Ti4CoP (I422)

Ti4CoP was derived from Ta4CoP (I422; itself a constructed crystal) by replacing Ta by Ti.

Our DFT code relaxed the cell in r2SCAN, with our DFT code's soft PAW datasets, plane waves to 500 eV, Gaussian smearing of 0.1 eV. A copy was also relaxed with the hybrid HSE06 (our DFT code).

Computing times, on virtual CPUs of a shared Intel Xeon server
Method | k-points | One run
r2SCAN (our DFT code) | 10×10×10 | 2.1 min on 1 CPU
TM (VASP) | 10×10×10 | not given
r2SCAN+SOC (our DFT code) | 10×10×10 | 3 min on 2 CPUs
HSE06 (our DFT code) | 8×8×8 | 1.9 min on 6 CPUs
HISS (our DFT code) | 8×8×8 | 2 min on 6 CPUs
PBEsol+DMFT (w2dynamics) | 12×12×12 | not given
One run is the wall time to compute the 6-atom cell from scratch, at fixed geometry with those k-points, plus any analysis of its bands, orbitals and charges, which differs between methods. DMFT's k-points and times are for primitive cells, which can have fewer atoms, and one run covers its bands and all the iterations of its loop.

The properties listed below are for a state with no moment on Co. The formation energy's elemental references include orthorhombic P. The plasma energy is the unscreened one, from the bands' slopes on the Fermi surface, which was sampled on a fine grid of its own, and not on the k-mesh. It is not the plasmon's energy, which is shifted by transitions between bands. Among metals that have been measured, Drude fits to optical data mostly come within 10% of such values for simple and noble metals. They are up to about 40% lower for transition metals and their compounds, and lower still for strongly correlated ones. The mean over directions is a root mean square. The product ρλ of resistivity and mean free path follows from the Fermi surface alone, which was sampled on a fine grid of its own, and not on the k-mesh. It assumes one mean free path λ for all electrons, and gives neither ρ nor λ by itself. The smaller it is, the less resistivity a thin film's or wire's surfaces add. As a guide to real films it is rough: among metals that have been measured, fits to resistivity against thickness match it for some, and are larger for most, at times tenfold. The mean over directions is a harmonic one. HSE06 tends to make a metal's bands too wide and its moments too large, so a GGA is often nearer to measurement.

The crystal is tetragonal (I422). Its primitive cell in fractional coordinates:
a, b, c = 4.868, 4.868, 4.868 Å; α, β, γ = 105.2°, 105.2°, 118.41°
P 0.5 0.5 0
Co 0 0 0
Ti 0.9125 0.4125 0.8251
Ti 0.4125 0.5875 0.5
Ti 0.5875 0.0875 0.1749
Ti 0.0875 0.9125 0.5

Formation energy (eV/atom): r2SCAN gives −0.650, HSE06 gives −0.571
Volume per atom (Å³): r2SCAN gives 14.52, HSE06 gives 14.33
Drude plasma energy (mean over directions), in eV: r2SCAN gives 2.63
Resistivity times mean free path, ρλ (mean over directions), in 10⁻¹⁶ Ω m²: r2SCAN gives 12.7

It has no band gap in r2SCAN, and the states at the Fermi level are mainly Ti d. It has none in HSE06 or HISS either. Dynamical mean-field theory (PBEsol+DMFT in w2dynamics; U = 7.3 eV and J = 0.88 eV on Co d; U = 3.7 eV and J = 0.57 eV on Ti d; a static U of 2 eV on P p) describes the paramagnet at 600 K. Such results depend on U and J, and some true Mott insulators stay metals. The paramagnet is a Fermi liquid. It has a mass enhancement of 1.2 and no large unscreened d moment.

At 0 K, r2SCAN finds no imaginary vibration in a supercell of 384 atoms.